Relaxed structures: amorphous Si65Sr21Al14 oxynitride with 40% N

A learned potential made each cell by melting and quenching, and DFT then relaxed it at 0 K.

A cell of the glass, with its volume free (Al6N24O36Si27Sr9), relaxed in r2SCAN+rVV10:
102
Lattice="11.1699 0 0 0 11.1699 0 0 0 11.1699" pbc="T T T"
N 5.54 9.963 0.048
Al 1.882 10.253 0.008
Si 0.423 1.816 0.104
Si 4.244 11.077 0.105
O 6.152 5.728 0.155
Si 4.493 5.838 0.177
O 4.627 1.485 0.328
N 0.406 0.164 0.351
Si 7.18 4.499 0.352
O 1.953 2.291 0.633
Si 2.289 3.931 0.655
N 3.991 4.183 0.839
O 9.335 9.894 0.776
O 6.519 3.165 0.945
O 10.582 2.728 1.001
Sr 7.644 7.936 1.093
Si 4.964 2.811 1.192
N 4.088 7.167 1.216
O 8.348 5.05 1.313
N 3.208 10.305 1.302
Al 4.557 9.026 1.402
N 1.298 4.78 1.678
Sr 1.012 7.225 2.016
O 9.697 6.876 2.347
Al 0.136 3.568 2.415
Al 9.605 10.137 2.529
O 4.803 2.357 2.797
Si 9.019 5.496 2.774
Si 4.654 6.931 2.811
O 8.045 9.379 2.936
O 11.133 9.376 2.868
N 5.573 5.607 3.089
N 5.306 8.535 3.102
O 6.556 0.354 3.166
Sr 2.295 0.484 3.319
O 9.994 4.323 3.253
O 0.877 2.43 3.51
O 3.287 6.776 3.843
Si 5.669 1.464 3.905
Si 7.675 10.601 3.947
N 9.2 0.165 3.993
Sr 3.421 4.241 4.06
O 8.011 5.501 4.097
O 2.065 8.967 4.166
Si 0.483 9.447 4.416
Si 6.399 5.669 4.536
O 4.502 0.662 4.719
Si 5.785 8.628 4.756
O 6.564 2.331 4.923
Si 2.956 7.893 5.004
N 0.543 10.908 5.106
Si 0.937 2.716 5.177
O 6.451 7.212 5.246
Si 10.253 0.524 5.339
N 1.037 4.437 5.27
O 10.899 8.255 5.276
N 6.917 9.864 5.363
N 2.474 2.16 5.561
O 4.334 8.543 5.603
N 5.652 4.733 5.728
Sr 9.623 4.447 5.767
N 10.638 2.104 5.907
Si 3.745 1.262 6.091
N 2.045 7.142 6.203
Si 6.111 3.212 6.309
Si 1.463 5.418 6.526
Si 0.456 7.661 6.6
N 9.326 10.827 6.731
O 4.825 2.294 6.83
Si 7.733 10.037 6.873
O 11.121 6.159 6.983
N 3.316 0.095 7.18
N 7.343 3.236 7.447
Sr 4.99 6.504 7.547
O 8.647 8.664 7.571
N 2.452 4.866 7.738
Si 9.994 9.718 7.874
N 0.177 8.679 7.955
O 7.57 5.969 8.134
Sr 9.41 1.773 8.236
O 6.899 10.448 8.189
O 9.605 4.238 8.295
Sr 2.264 2.343 8.417
Si 7.996 4.404 8.425
Si 3.673 10.399 8.459
O 4.63 9.111 8.563
Al 8.319 7.38 8.825
Si 2.478 5.508 9.275
O 9.899 10.41 9.374
Si 0.206 7.828 9.519
Al 6.123 9.478 9.541
O 1.194 6.559 9.561
O 0.15 2.204 9.722
O 9.846 7.208 9.707
N 3.95 6.042 9.793
O 7.152 8.12 9.824
N 3.102 10.984 9.925
O 7.875 4.168 10.095
O 1.936 4.252 10.229
Sr 10.527 4.674 10.45
N 0.581 8.895 10.78
Si 10.544 10.15 10.914

A cell of the glass, with its volume free (Al6N24O36Si27Sr9), relaxed in r2SCAN+rVV10:
102
Lattice="11.0868 0 0 0 11.0868 0 0 0 11.0868" pbc="T T T"
O 8.122 4.372 0.092
Si 10.152 7.982 0.168
Al 7.935 6.053 0.337
Si 4.015 8.522 0.28
O 9.138 1.267 0.4
Al 6.741 3.508 0.577
N 3.292 2.113 0.684
O 2.872 4.914 0.697
O 5.291 4.499 0.75
Si 7.711 0.946 1.015
Sr 11.042 0.091 1.063
Si 4.214 5.736 1.074
N 5.468 8.654 1.162
O 2.687 8.915 1.229
Al 5.948 10.345 1.2
O 10.135 7.755 1.719
O 7.202 2.353 1.78
O 7.193 6.602 1.764
O 4.339 10.872 1.922
Si 3.542 1.348 2.162
O 7.333 10.91 2.184
Sr 1.06 4.262 2.279
Si 5.94 7.489 2.319
Si 2.962 9.962 2.459
N 2.081 0.366 2.619
N 4.59 6.413 2.576
Si 10.266 8.397 3.231
O 10.306 9.966 3.203
N 4.448 1.865 3.458
O 10.092 5.022 3.45
O 6.489 8.363 3.599
O 10.731 1.553 3.722
O 0.585 7.717 3.662
O 3.269 9.046 3.714
Si 1.242 1.28 3.922
Sr 8.586 3.027 3.895
N 1.97 2.783 4.13
N 9.081 7.628 4.229
Sr 5.957 0.155 4.334
Al 3.966 5.875 4.303
O 2.173 5.85 4.363
Si 3.623 2.749 4.621
Si 9.634 6.02 4.629
Si 7.661 8.445 4.749
O 4.287 4.217 4.769
Si 1.207 6.999 4.973
O 1.486 0.258 5.243
O 7.874 9.972 5.206
O 8.401 5.198 5.333
Si 3.506 8.68 5.322
N 4.477 7.286 5.4
Sr 9.998 10.983 5.518
O 7.25 1.661 5.782
N 10.94 6.268 5.806
O 1.996 8.142 5.825
N 4.054 10.148 5.962
O 7.015 7.869 6.133
Si 2.855 0.219 6.215
N 3.393 1.865 6.329
Sr 1.361 3.797 6.471
Si 5.627 7.107 6.616
N 6.187 5.502 6.808
Si 7.853 5.081 6.912
Si 7.047 2.403 7.225
O 3.409 4.951 7.253
N 8.196 3.576 7.511
Si 10.533 6.386 7.498
N 5.44 3.016 7.568
Si 4.953 4.626 7.573
Sr 6.48 9.94 7.614
O 2.177 10.952 7.718
N 8.809 6.267 7.753
O 0.395 2.043 7.871
Si 4.025 2.155 7.966
N 10.548 10.624 8.025
N 5.252 7.751 8.144
O 10.933 7.849 8.13
O 0.213 5.188 8.26
Si 0.716 0.569 8.422
O 7.176 1.231 8.456
N 4.597 0.724 8.811
O 8.585 8.782 8.784
Si 10.275 9.223 8.833
Si 8.397 7.177 9.108
O 5.01 5.134 9.206
N 3.086 2.974 9.283
Al 3.126 10.836 9.33
Sr 2.299 5.547 9.359
Sr 9.815 3.196 9.507
Si 5.316 6.747 9.453
Si 6.018 1.183 9.655
O 6.966 6.75 9.933
N 1.565 0.592 9.98
O 3.837 9.492 10.11
O 5.858 2.688 10.344
Si 2.047 2.162 10.506
N 9.337 6.78 10.501
N 10.752 9.253 10.482
Al 4.213 3.401 10.773
N 4.221 6.908 10.809
N 6.578 0.271 10.937
O 0.772 3.033 11.016

A cell of the glass, with its volume free (Al6N24O35Si27Sr8), relaxed in r2SCAN+rVV10:
100
Lattice="11.1034 0 0 0 11.1034 0 0 0 11.1034" pbc="T T T"
O 5.289 2.173 0.018
N 4.698 6.769 0.06
O 8.831 7.83 0.157
Si 9.29 1.349 0.256
Al 6.291 9.606 0.3
Si 9.712 6.452 0.41
Si 1.097 8.404 0.503
O 0.366 9.897 0.647
O 10.129 2.718 0.664
Sr 2.978 0.527 0.764
Sr 3.352 4.57 0.84
Si 6.556 1.542 0.873
N 0.159 7.03 0.998
O 6.3 11.083 1.133
O 6.578 8.221 1.342
N 2.558 8.352 1.349
Si 5.547 6.949 1.613
N 9.334 0.366 1.703
N 9.253 5.76 1.892
Si 11.052 10.976 1.869
N 0.89 1.241 1.968
O 5.951 5.464 1.99
Si 0.002 2.676 2.127
N 0.847 4.224 2.133
N 7.206 2.217 2.313
Si 10.891 5.734 2.274
Si 8.698 1.674 2.731
Sr 8.731 8.428 2.671
O 3.773 10.877 2.738
O 2.574 6.091 2.931
Si 2.947 7.734 2.871
N 4.639 7.616 2.967
O 10.981 9.857 3.071
N 9.881 2.636 3.379
Sr 7.561 4.526 3.419
Si 1.593 4.91 3.62
N 0.165 5.859 3.918
N 2.383 8.807 4.224
Si 3.81 10.321 4.182
O 7.066 7.564 4.307
Si 5.497 7.977 4.391
Si 0.604 9.398 4.468
N 5.197 9.616 4.841
N 2.061 3.983 4.877
N 10.659 8.283 5.13
O 0.704 10.817 5.296
O 3.26 0.191 5.371
Si 0.125 6.719 5.406
O 8.066 3.42 5.742
Sr 10.526 3.443 5.718
N 4.751 7.423 5.979
Al 2.797 7.994 5.985
N 1.708 6.537 6.125
Si 2.287 4.862 6.292
Sr 8.435 7.618 6.337
Si 1.977 10.978 6.3
O 10.218 5.946 6.423
O 6.489 5.349 6.503
Al 5.406 9.191 6.625
Si 7.298 3.961 7.025
Si 5.056 6.025 6.993
N 3.76 4.993 7.125
N 2.193 9.407 7.067
O 7.036 9.621 7.143
O 1.785 1.201 7.25
O 1.407 4.145 7.536
O 6.392 3.06 7.978
O 8.472 4.533 8.076
O 8.761 0.074 8.176
O 4.637 9.18 8.159
O 5.378 6.587 8.512
Si 7.215 10.59 8.486
O 3.718 2.448 8.602
Sr 0.704 6.518 8.599
O 0.476 10.57 8.56
Si 2.46 1.403 8.744
Al 3.153 4.23 8.71
O 8.166 7.149 8.729
Si 1.876 9.701 8.733
N 5.826 0.449 8.858
Si 10.056 10.633 9.022
Al 5.436 2.331 9.239
O 9.855 9.011 9.198
Si 4.608 10.414 9.167
N 3.006 10.96 9.221
Si 8.365 5.579 9.299
Sr 0.026 3.509 9.648
O 4.686 4.387 9.787
Si 8.467 8.377 9.782
O 2.083 4.948 9.929
Si 5.465 5.812 9.942
N 1.872 8.456 9.949
N 7.345 9.581 9.89
O 1.648 1.946 9.992
N 9.827 5.598 10.087
O 10.128 0.628 10.207
O 7.031 5.422 10.224
O 4.626 9.608 10.682
O 7.804 1.692 10.842
Al 3.534 8.163 10.889

A cell of the glass, with its volume free (Al5N23O36Si27Sr9), relaxed in r2SCAN+rVV10:
100
Lattice="11.0506 0 0 0 11.0506 0 0 0 11.0506" pbc="T T T"
N 3.269 0.216 0.1
O 8.223 5.626 0.28
Si 1.647 10.735 0.311
O 10.807 4.354 0.473
Si 6.525 0.442 0.593
Si 4.963 3.134 0.639
Si 3.167 5.345 0.658
N 1.854 8.997 0.721
N 7.958 1.16 1.09
N 6.462 3.681 1.242
O 0.286 6.654 1.507
O 1.085 0.552 1.618
N 2.066 4.554 1.643
O 4.272 6.028 1.588
Al 5.51 7.241 1.612
Al 4.085 0.776 1.743
Si 7.524 4.968 1.666
O 10.359 9.062 1.675
Si 0.445 5.01 1.779
Si 0.605 8.227 1.84
N 3.978 2.589 1.906
Si 7.508 2.489 2.035
N 5.674 10.87 1.953
N 8.578 3.808 2.417
Al 3.064 9.126 2.394
N 6.866 6.306 2.455
N 4.674 8.412 2.772
Sr 9.115 10.543 2.891
Al 2.77 3.475 2.961
O 1.658 8.327 3.113
Si 5.858 9.616 3.141
Si 1.488 0.69 3.22
N 3.075 10.925 3.151
N 11.047 4.548 3.386
N 7.32 8.881 3.453
O 7.025 1.943 3.566
O 1.786 2.215 3.621
Si 9.598 3.734 3.738
O 9.168 6.798 3.828
Si 7.543 7.225 3.764
N 0.405 0.005 4.249
O 9.855 2.2 4.233
O 2.571 4.653 4.427
Sr 4.431 6.41 4.535
Si 3.972 0.244 4.609
O 4.574 1.799 4.636
O 5.299 10.337 4.586
Si 0.974 4.957 4.776
Si 6.17 2.258 4.905
O 0.624 6.6 4.909
O 6.066 3.915 5.076
O 8.785 4.386 5.052
Si 10.112 7.143 5.097
O 10.124 8.767 5.076
Si 10.532 1.032 5.171
N 6.862 6.545 5.21
Sr 1.597 9.001 5.495
Si 7.233 4.98 5.602
O 9.239 0.125 5.674
O 3.124 0.036 5.941
N 0.344 4.288 6.178
O 6.552 1.607 6.325
O 3.714 7.839 6.444
Si 9.632 9.729 6.379
O 0.171 1.605 6.543
N 9.654 6.604 6.659
Al 9.555 4.743 6.771
Sr 3.59 2.486 6.906
Sr 6.026 10.211 6.952
O 7.716 4.654 7.128
N 8.269 9.097 7.128
O 11.01 9.784 7.186
Si 0.321 3.052 7.328
Si 8.58 7.543 7.559
Si 3.777 7.655 8.036
O 9.952 3.519 8.071
Sr 1.707 10.965 8.123
O 5.078 3.663 8.214
O 1.554 2.771 8.333
O 4.195 0.605 8.484
Sr 7.281 2.742 8.49
O 3.932 6.061 8.467
O 5.276 8.342 8.603
N 2.55 8.453 8.905
N 8.431 6.985 9.085
Si 4.761 4.863 9.205
O 6.204 5.463 9.696
Si 4.562 0.479 10.034
Sr 10.583 6.237 10.124
O 0.71 0.181 10.194
Si 7.379 6.437 10.196
Si 5.582 8.784 10.155
N 5.998 10.41 10.259
Si 2.695 8.083 10.513
N 4.009 4.247 10.653
N 5.485 1.699 10.83
Sr 1.319 2.628 10.808
O 2.357 6.49 10.815
O 6.556 7.701 11.008
O 4.267 8.301 11.023

A cell of the glass, with its volume free (Al6N24O36Si27Sr9), relaxed in r2SCAN+rVV10:
102
Lattice="10.9357 0 0 0 10.9357 0 0 0 10.9357" pbc="T T T"
Si 4.139 8.616 0.012
N 3.835 10.312 0.014
O 7.53 2.076 0.124
N 5.841 8.318 0.276
N 6.218 4.327 0.405
O 10.226 7.982 0.5
Sr 1.279 0.089 0.733
O 10.647 2.104 0.664
Si 4.541 3.665 0.762
O 10.841 5.521 0.771
N 8.013 6.325 0.784
O 3.211 7.716 0.954
N 6.356 0.094 1.131
Si 9.694 6.586 1.121
O 8.331 9.335 1.212
O 4.572 2.152 1.313
Si 6.703 9.403 1.318
Al 4.609 0.423 1.373
Si 7.232 5.082 1.63
Sr 1.214 3.931 1.905
O 3.714 4.427 1.936
Sr 8.798 1.612 2.236
O 1.072 9.128 2.396
N 8.431 4.183 2.597
Sr 4.25 6.657 2.733
O 1.999 1.704 2.777
O 9.769 6.626 2.85
O 6.218 9.093 2.876
O 4.217 0.109 3.037
O 6.212 5.28 2.963
Sr 9.756 9.191 3.381
O 10.723 0.45 3.473
O 1.825 6.667 3.543
Si 9.403 5.216 3.597
Si 1.711 8.273 3.554
Sr 4.121 2.59 3.781
O 3.313 8.641 3.937
Si 1.216 0.998 4.008
Al 7.18 4.266 4.07
O 10.682 4.352 4.217
Si 3.754 10.185 4.306
O 7.641 0.012 4.386
Si 6.621 9.66 4.357
O 6.563 2.739 4.597
O 7.473 8.277 4.762
N 8.34 5.503 4.913
N 2.314 10.857 4.931
O 0.837 8.691 4.996
O 0.934 2.231 5.083
O 9.151 2.397 5.182
N 5.207 10.015 5.278
Al 7.612 1.543 5.428
Si 10.572 3.107 5.372
O 3.408 4.293 5.366
Si 7.844 6.944 5.607
Sr 2.014 6.409 5.932
Si 1.41 9.896 6.142
O 6.675 6.378 6.591
O 8.991 7.499 6.646
O 10.746 3.781 6.874
Si 3.841 3.928 6.852
Si 5.378 9.543 6.944
O 4.745 2.582 7.096
N 4.621 7.953 7.074
O 2.094 8.62 7.095
N 7.176 1.275 7.2
N 0.834 10.93 7.23
N 6.963 9.414 7.41
Si 5.395 6.565 7.575
N 9.284 10.14 7.601
O 2.429 3.537 7.741
N 4.395 5.248 7.7
Si 8.493 8.626 7.783
Sr 8.808 5.3 8.016
O 0.833 5.815 8.03
Si 3.42 8.736 8.011
N 4.177 10.252 8.022
Si 6.02 2.166 8.093
Si 0.891 4.221 8.06
Si 7.789 10.851 8.057
Si 10.632 10.883 8.417
N 6.599 3.623 8.773
O 10.228 1.455 8.992
O 6.023 6.396 9.153
Al 5.204 4.725 9.341
N 8.508 7.859 9.287
N 5.535 1.168 9.448
Si 4.003 0.334 9.461
Si 2.534 2.907 9.481
O 3.389 8.081 9.484
N 2.647 1.296 9.611
N 0.897 3.518 9.602
O 10.774 9.981 9.842
N 7.92 10.682 9.756
N 9.097 3.828 9.93
Si 10.348 2.689 10.096
Si 7.501 3.475 10.229
N 3.769 3.898 10.181
Al 7.111 7.263 10.344
Sr 1.26 7.025 10.356
Al 9.211 9.23 10.469
Si 6.807 0.685 10.551

A cell of the glass, with its volume free (Al6N24O35Si27Sr8), relaxed in r2SCAN+rVV10:
100
Lattice="10.9098 0 0 0 10.9098 0 0 0 10.9098" pbc="T T T"
Si 7.918 3.039 0.011
Si 9.547 7.595 0.011
O 2.624 7.825 0.042
N 5.431 6.53 0.134
O 6.541 2.247 0.239
N 10.208 6.045 0.34
O 9.267 2.196 0.484
O 3.208 4.917 0.508
O 7.842 10.618 0.577
N 7.993 4.446 0.915
Al 7.734 8.957 0.95
Al 6.446 0.632 0.987
O 0.716 10.233 1.025
N 9.503 8.505 1.42
Al 1.537 0.848 1.593
Si 9.481 5.114 1.584
Si 2.883 8.292 1.645
Si 5.462 6.985 1.783
O 3.748 9.659 1.775
O 6.479 8.294 2.004
Si 9.735 2.317 2.096
Si 3.113 5.267 2.116
Si 10.866 9.265 2.147
N 3.779 6.955 2.241
Si 7.269 4.812 2.417
N 10.225 3.898 2.472
N 1.382 8.295 2.491
N 0.086 1.341 2.578
N 3.061 1.128 2.655
O 8.556 5.896 2.729
N 5.869 0.656 2.752
N 1.568 5.467 2.783
N 6.002 5.815 2.871
Si 4.275 10.837 2.881
N 8.537 1.475 3.018
N 3.854 4.026 3.086
N 6.654 3.492 3.288
Si 1.245 6.946 3.469
Si 6.956 1.806 3.6
N 10.196 9.801 3.608
Si 9.919 0.559 3.713
Al 0.674 4.14 3.703
Si 3.256 2.472 3.751
Si 5.325 4.511 3.823
Sr 8.25 8.062 3.952
O 10.58 6.862 4.112
O 4.203 9.863 4.231
O 1.754 2.896 4.31
N 4.194 2.145 5.092
O 1.824 7.043 5.073
N 7.056 1.847 5.344
N 9.958 0.922 5.36
O 5.302 4.942 5.375
O 0.486 4.763 5.483
Si 0.358 6.37 5.575
Si 4.315 9.835 5.837
Sr 0.407 9.532 5.853
Si 5.439 1.66 6.088
Si 8.631 1.655 6.13
O 2.837 10.423 6.366
N 5.566 10.836 6.395
Sr 0.839 2.133 6.498
O 4.428 8.324 6.532
O 7.724 9.039 6.503
Sr 3.367 4.391 6.6
O 10.635 7.232 6.726
N 9.153 3.121 6.839
Sr 6.88 4.314 7.061
Si 7.049 10.361 7.159
O 8.223 0.592 7.341
O 5.301 2.555 7.487
Sr 8.723 7.459 7.972
Si 2.486 10.256 7.998
O 1.044 0.023 8.128
Si 3.98 7.843 8.065
N 2.429 8.591 8.283
Si 9.504 3.353 8.418
O 6.77 6.22 8.534
O 3.83 6.261 8.53
O 2.265 2.966 8.589
O 10.093 4.861 8.762
O 6.65 10.398 8.76
O 3.844 10.817 8.773
O 10.657 2.271 8.975
N 5.158 8.396 9.208
O 8.129 3.234 9.318
O 1.359 6.161 9.425
Si 5.211 10.073 9.445
Al 1.403 7.892 9.597
Sr 4.356 2.218 9.805
Si 1.202 2.631 9.758
Si 6.373 7.163 9.793
O 10.569 8.288 9.776
Si 0.19 5.261 10.02
Sr 9.969 0.04 10.1
Al 3.683 6.277 10.402
N 7.905 7.825 10.373
O 0.741 3.9 10.656
O 1.705 1.531 10.823
O 5.193 10.889 10.834
